Relaxed structures: P63/mmc Ta2GaC(0001) on P63/mmc Mg(0001)

1 cell of Ta2GaC(0001) on 1 of Mg(0001), with [1-210] along [11-20]; the film is strained by +1.5% and +1.5% in the plane and −1.4% along its normal. The learned potential PET-MAD placed the film on the substrate, for up to three pairs of terminations. DFT then relaxed up to 6 Å on each side of the interface, with the rest of the substrate held and the rest of the film rigid, and the same atoms of each slab alone.

The interface (2 C, 2 Ga, 5 Mg and 4 Ta atoms), relaxed in r2SCAN+rVV10:
13
Lattice="3.1418 0 0 -1.5709 2.7208 0 0 0 38.4" pbc="T T F"
Mg 1.571 0.907 7.205
Mg 0.001 1.813 9.822
Mg 1.571 0.907 12.419
Mg 0.005 1.817 14.977
Mg 1.583 0.908 17.549
Ta 0.005 1.822 19.986
C 0.005 0.009 21.172
Ta 1.583 0.912 22.396
Ga 0.002 1.825 24.529
Ta 1.569 0.92 26.659
C 0 0.014 27.891
Ta -0.001 1.828 29.106
Ga 1.575 0.919 31.208

The strained slab of P63/mmc Ta2GaC(0001) alone (2 C, 2 Ga and 4 Ta atoms), relaxed in r2SCAN+rVV10:
8
Lattice="3.1418 0 0 -1.5709 2.7208 0 0 0 25.6" pbc="T T F"
Ta -0.001 1.824 7.225
C 0.009 0.004 8.371
Ta 1.586 0.907 9.597
Ga 0.01 1.817 11.74
Ta 1.577 0.912 13.869
C 0.008 0.006 15.101
Ta 0.007 1.82 16.317
Ga 1.583 0.911 18.418

The interface (2 C, 2 Ga, 5 Mg and 4 Ta atoms), relaxed in r2SCAN+rVV10:
13
Lattice="3.1418 0 0 -1.5709 2.7208 0 0 0 38.4" pbc="T T F"
Mg 1.571 0.907 7.329
Mg 0.001 1.813 9.946
Mg 1.571 0.907 12.543
Mg 0.01 1.812 15.098
Mg 1.572 0.913 17.673
Ga -0.007 1.826 19.837
Ta 1.585 0.907 21.981
C 0.009 0.004 23.185
Ta 0.002 1.821 24.395
Ga 1.587 0.906 26.514
Ta 0.015 1.816 28.627
C 0.017 0.004 29.824
Ta 1.588 0.91 31.07

The strained slab of P63/mmc Ta2GaC(0001) alone (2 C, 2 Ga and 4 Ta atoms), relaxed in r2SCAN+rVV10:
8
Lattice="3.1418 0 0 -1.5709 2.7208 0 0 0 25.6" pbc="T T F"
Ga -0.008 1.823 7.177
Ta 1.567 0.914 9.343
C 3.137 0.008 10.546
Ta -0.011 1.825 11.747
Ga 1.567 0.912 13.862
Ta -0.005 1.823 15.975
C -0.003 0.011 17.172
Ta 1.567 0.917 18.418
